Relaxed structures from a DFT study of Rh(CH3CH(CH2)CH3) adsorbed on Al/Rh-terminated RhAl(110)

They can include metastable forms and reference structures, such as a clean host or a free molecule. Learned potentials proposed many of the starting structures, and made any amorphous part.

A slab (Al32C4H9Rh33), relaxed in rev-vdW-DF2 with the first 32 atoms held:
78
Lattice="10.3569 0 0 -3.4523 9.7646 0 0 0 25" pbc="T T F"
Rh 0.863 1.221 6
Al 3.452 1.221 6
Rh 6.042 1.221 6
Al 8.631 1.221 6
Al 0 3.662 6
Rh 2.589 3.662 6
Al 5.178 3.662 6
Rh 7.768 3.662 6
Rh -0.863 6.103 6
Al 1.726 6.103 6
Rh 4.315 6.103 6
Al 6.905 6.103 6
Al -1.726 8.544 6
Rh 0.863 8.544 6
Al 3.452 8.544 6
Rh 6.042 8.544 6
Al 0 0 8.114
Rh 2.589 0 8.114
Al 5.178 0 8.114
Rh 7.768 0 8.114
Rh -0.863 2.441 8.114
Al 1.726 2.441 8.114
Rh 4.315 2.441 8.114
Al 6.905 2.441 8.114
Al -1.726 4.882 8.114
Rh 0.863 4.882 8.114
Al 3.452 4.882 8.114
Rh 6.042 4.882 8.114
Rh -2.589 7.324 8.114
Al 0 7.324 8.114
Rh 2.589 7.324 8.114
Al 5.179 7.324 8.114
Rh 0.868 1.217 10.201
Rh 6.048 1.219 10.184
Rh 2.598 3.666 10.186
Al 5.195 3.668 10.234
Rh 7.782 3.652 10.182
Rh -0.859 6.097 10.184
Al 1.726 6.108 10.243
Rh 4.311 6.106 10.181
Al 6.904 6.085 10.234
Al 3.447 8.542 10.242
Rh 6.04 8.534 10.185
Rh 0.852 8.552 10.194
Al 3.456 1.219 10.26
Al 8.637 1.223 10.267
Al 0 3.656 10.267
Al -1.723 8.541 10.26
Rh 4.385 2.464 12.241
Rh 6.053 4.874 12.245
Rh 7.769 7.249 12.24
Rh -0.835 2.423 12.299
Rh 0.872 4.917 12.256
Rh 2.581 7.329 12.25
Rh 4.285 9.744 12.255
Rh -0.852 9.756 12.275
Al 5.167 0.002 12.42
Al 1.857 2.577 12.401
Al 3.485 4.917 12.444
Al -0.005 7.333 12.42
Al 5.156 7.28 12.444
Al 6.818 9.595 12.395
Al 6.967 2.455 12.459
Al 8.639 4.819 12.459
Rh 0.751 1.293 14.059
H 2.067 0.314 14.802
C 1.817 0.474 15.993
H -2.786 8.384 16.031
C 0.63 1.359 16.107
H 3.27 2.098 16.099
H -1.024 8.149 16.129
H 3.991 0.472 16.172
H -0.312 0.91 16.444
C -1.856 8.795 16.448
C 3.13 1.08 16.489
H 0.788 2.384 16.462
H -1.919 8.76 17.548
H 3.124 1.124 17.59

A slab (Al32C4H9Rh33), relaxed in rev-vdW-DF2 with the first 32 atoms held:
78
Lattice="10.3569 0 0 -3.4523 9.7646 0 0 0 25" pbc="T T F"
Rh 0.863 1.221 6
Al 3.452 1.221 6
Rh 6.042 1.221 6
Al 8.631 1.221 6
Al 0 3.662 6
Rh 2.589 3.662 6
Al 5.178 3.662 6
Rh 7.768 3.662 6
Rh -0.863 6.103 6
Al 1.726 6.103 6
Rh 4.315 6.103 6
Al 6.905 6.103 6
Al -1.726 8.544 6
Rh 0.863 8.544 6
Al 3.452 8.544 6
Rh 6.042 8.544 6
Al 0 0 8.114
Rh 2.589 0 8.114
Al 5.178 0 8.114
Rh 7.768 0 8.114
Rh -0.863 2.441 8.114
Al 1.726 2.441 8.114
Rh 4.315 2.441 8.114
Al 6.905 2.441 8.114
Al -1.726 4.882 8.114
Rh 0.863 4.882 8.114
Al 3.452 4.882 8.114
Rh 6.042 4.882 8.114
Rh -2.589 7.324 8.114
Al 0 7.324 8.114
Rh 2.589 7.324 8.114
Al 5.179 7.324 8.114
Rh 0.856 1.222 10.184
Rh 6.037 1.224 10.201
Al 0.005 3.663 10.243
Rh 2.6 3.654 10.194
Rh 7.769 3.671 10.185
Rh -0.858 6.099 10.181
Al 1.726 6.097 10.242
Rh 4.312 6.108 10.184
Al 6.905 6.12 10.234
Al -1.742 8.538 10.234
Rh 0.854 8.539 10.185
Rh 6.028 8.554 10.182
Al 3.449 1.222 10.26
Al 8.625 1.218 10.267
Al 5.176 3.664 10.26
Al 3.453 8.55 10.267
Rh 6.04 4.956 12.241
Rh 7.756 7.331 12.245
Rh -0.933 9.741 12.24
Rh 7.742 0.018 12.299
Rh 4.304 2.449 12.275
Rh -0.833 2.461 12.256
Rh 0.871 4.877 12.25
Rh 2.581 7.288 12.255
Al 1.738 2.439 12.42
Al 6.99 2.61 12.398
Al -1.704 4.925 12.444
Al 3.458 4.872 12.42
Al -0.033 7.288 12.444
Al 1.595 9.627 12.396
Al 5.171 7.386 12.459
Al 6.843 9.751 12.459
Rh 6.152 1.14 14.057
H 4.81 2.081 14.799
C 5.053 1.909 15.991
H 3.646 0.243 16.059
C 6.262 1.056 16.105
H 2.878 1.846 16.145
H 6.151 3.793 16.066
H 4.383 3.979 16.149
H 6.13 0.023 16.448
C 3.752 1.259 16.465
H 7.189 1.526 16.452
C 5.228 3.352 16.468
H 3.747 1.2 17.565
H 5.28 3.373 17.568

A slab (Al32C4H9Rh33), relaxed in rev-vdW-DF2 with the first 32 atoms held:
78
Lattice="10.3569 0 0 -3.4523 9.7646 0 0 0 25" pbc="T T F"
Rh 0.863 1.221 6
Al 3.452 1.221 6
Rh 6.042 1.221 6
Al 8.631 1.221 6
Al 0 3.662 6
Rh 2.589 3.662 6
Al 5.178 3.662 6
Rh 7.768 3.662 6
Rh -0.863 6.103 6
Al 1.726 6.103 6
Rh 4.315 6.103 6
Al 6.905 6.103 6
Al -1.726 8.544 6
Rh 0.863 8.544 6
Al 3.452 8.544 6
Rh 6.042 8.544 6
Al 0 0 8.114
Rh 2.589 0 8.114
Al 5.178 0 8.114
Rh 7.768 0 8.114
Rh -0.863 2.441 8.114
Al 1.726 2.441 8.114
Rh 4.315 2.441 8.114
Al 6.905 2.441 8.114
Al -1.726 4.882 8.114
Rh 0.863 4.882 8.114
Al 3.452 4.882 8.114
Rh 6.042 4.882 8.114
Rh -2.589 7.324 8.114
Al 0 7.324 8.114
Rh 2.589 7.324 8.114
Al 5.179 7.324 8.114
Rh 0.868 1.218 10.181
Al 3.453 1.216 10.243
Rh 6.038 1.227 10.184
Al 8.631 1.239 10.234
Al -0.015 3.656 10.234
Rh 2.581 3.658 10.186
Rh 7.754 3.672 10.182
Rh -0.869 6.104 10.184
Rh 4.311 6.107 10.201
Al -1.72 8.546 10.242
Rh 0.874 8.537 10.194
Rh 6.043 8.555 10.184
Al 5.178 3.668 10.267
Al 1.723 6.105 10.261
Al 6.899 6.1 10.267
Al 3.449 8.547 10.26
Rh 7.766 0.075 12.239
Rh 9.483 2.45 12.245
Rh 0.794 4.86 12.241
Rh -0.855 9.76 12.25
Rh 4.307 2.407 12.256
Rh 6.014 4.898 12.299
Rh -2.558 7.344 12.255
Rh 2.578 7.332 12.275
Al 0.023 0.044 12.443
Al 1.694 2.407 12.444
Al 3.323 4.748 12.405
Al 0.012 7.322 12.42
Al 5.266 7.494 12.39
Al 1.732 9.756 12.419
Al 6.897 2.504 12.46
Al 8.569 4.869 12.458
Rh 4.436 6.039 14.059
H 3.152 7.059 14.804
C 3.422 6.921 15.993
H 4.632 8.737 15.965
C 4.584 6.002 16.105
H 2.881 9.032 16.091
H 1.92 5.347 16.166
H 1.254 6.997 16.215
H 5.543 6.427 16.424
C 3.697 8.366 16.41
H 4.399 4.988 16.479
C 2.1 6.369 16.529
H 3.784 8.425 17.506
H 2.128 6.35 17.63

A slab (Al32C4H9Rh33), relaxed in rev-vdW-DF2 with the first 32 atoms held:
78
Lattice="10.3569 0 0 -3.4523 9.7646 0 0 0 25" pbc="T T F"
Rh 0.863 1.221 6
Al 3.452 1.221 6
Rh 6.042 1.221 6
Al 8.631 1.221 6
Al 0 3.662 6
Rh 2.589 3.662 6
Al 5.178 3.662 6
Rh 7.768 3.662 6
Rh -0.863 6.103 6
Al 1.726 6.103 6
Rh 4.315 6.103 6
Al 6.905 6.103 6
Al -1.726 8.544 6
Rh 0.863 8.544 6
Al 3.452 8.544 6
Rh 6.042 8.544 6
Al 0 0 8.114
Rh 2.589 0 8.114
Al 5.178 0 8.114
Rh 7.768 0 8.114
Rh -0.863 2.441 8.114
Al 1.726 2.441 8.114
Rh 4.315 2.441 8.114
Al 6.905 2.441 8.114
Al -1.726 4.882 8.114
Rh 0.863 4.882 8.114
Al 3.452 4.882 8.114
Rh 6.042 4.882 8.114
Rh -2.589 7.324 8.114
Al 0 7.324 8.114
Rh 2.589 7.324 8.114
Al 5.179 7.324 8.114
Rh 0.863 1.214 10.185
Rh 6.035 1.228 10.199
Rh 2.59 3.66 10.193
Rh 7.773 3.658 10.185
Rh -0.859 6.099 10.179
Rh 4.316 6.099 10.194
Al 6.912 6.106 10.237
Al -1.728 8.531 10.236
Rh 0.869 8.542 10.181
Rh 6.038 8.546 10.181
Al 3.456 1.222 10.253
Al 8.636 1.226 10.252
Al 0.005 3.67 10.271
Al 5.175 3.66 10.26
Al 1.727 6.101 10.252
Al 3.454 8.543 10.25
Rh 6.087 4.894 12.24
Rh 7.768 7.32 12.248
Rh -0.853 9.708 12.236
Rh 7.775 0.003 12.254
Rh -0.854 2.436 12.274
Rh 4.347 2.413 12.282
Rh 0.852 4.936 12.288
Rh 2.59 7.332 12.258
Al 1.722 2.326 12.373
Al 6.928 2.446 12.426
Al 3.52 4.912 12.432
Al 5.192 7.334 12.434
Al 1.736 9.748 12.42
Al 6.901 9.738 12.44
Al -1.694 4.894 12.461
Al -0.01 7.301 12.459
Rh 2.21 3.835 14.176
H 4.801 4.193 15.058
H 4.781 1.702 15.192
H 2.439 2.503 15.399
C 3.78 4.216 15.457
H 3.539 5.175 15.94
C 3.279 2.981 16.115
C 4.298 1.838 16.171
H 3.82 0.888 16.453
H 5.074 2.073 16.915
C 2.551 3.205 17.442
H 1.808 4.011 17.359
H 2.034 2.291 17.769
H 3.277 3.486 18.22

A slab (Al32C4H9Rh33), relaxed in rev-vdW-DF2 with the first 32 atoms held:
78
Lattice="10.3569 0 0 -3.4523 9.7646 0 0 0 25" pbc="T T F"
Rh 0.863 1.221 6
Al 3.452 1.221 6
Rh 6.042 1.221 6
Al 8.631 1.221 6
Al 0 3.662 6
Rh 2.589 3.662 6
Al 5.178 3.662 6
Rh 7.768 3.662 6
Rh -0.863 6.103 6
Al 1.726 6.103 6
Rh 4.315 6.103 6
Al 6.905 6.103 6
Al -1.726 8.544 6
Rh 0.863 8.544 6
Al 3.452 8.544 6
Rh 6.042 8.544 6
Al 0 0 8.114
Rh 2.589 0 8.114
Al 5.178 0 8.114
Rh 7.768 0 8.114
Rh -0.863 2.441 8.114
Al 1.726 2.441 8.114
Rh 4.315 2.441 8.114
Al 6.905 2.441 8.114
Al -1.726 4.882 8.114
Rh 0.863 4.882 8.114
Al 3.452 4.882 8.114
Rh 6.042 4.882 8.114
Rh -2.589 7.324 8.114
Al 0 7.324 8.114
Rh 2.589 7.324 8.114
Al 5.179 7.324 8.114
Rh 0.854 1.208 10.177
Rh 6.022 1.235 10.196
Al 8.617 1.218 10.239
Rh 2.59 3.663 10.208
Rh 7.768 3.661 10.187
Rh -0.843 6.089 10.194
Rh 4.323 6.114 10.181
Al 6.918 6.107 10.234
Al -1.725 8.529 10.237
Rh 0.863 8.545 10.187
Rh 6.04 8.544 10.178
Al 3.452 8.558 10.235
Al 3.453 1.224 10.264
Al 0.002 3.663 10.263
Al 5.175 3.661 10.266
Al 1.727 6.1 10.265
Rh 7.754 0.007 12.246
Rh 9.44 2.416 12.25
Rh 6.1 4.911 12.244
Rh -2.58 7.314 12.246
Rh 2.596 7.385 12.245
Rh -0.869 9.701 12.247
Al 1.614 2.274 12.346
Rh 4.301 2.449 12.297
Rh 0.871 4.874 12.294
Al 5.17 0.037 12.445
Al 6.864 2.438 12.445
Al -1.687 4.889 12.447
Al 3.577 5.054 12.388
Al 0.009 7.282 12.448
Al 6.868 9.714 12.436
Al 5.211 7.369 12.451
Rh 2.545 3.647 13.994
H -0.073 2.391 15.182
H 2.031 0.837 15.264
C 2.411 3.578 16.014
H 2.041 4.597 16.241
C 2.109 1.076 16.338
C 0.079 2.591 16.257
H 3.484 3.503 16.281
H -0.313 3.599 16.464
H 3.17 0.991 16.62
C 1.563 2.478 16.625
H -0.521 1.864 16.825
H 1.543 0.314 16.895
H 1.635 2.638 17.724
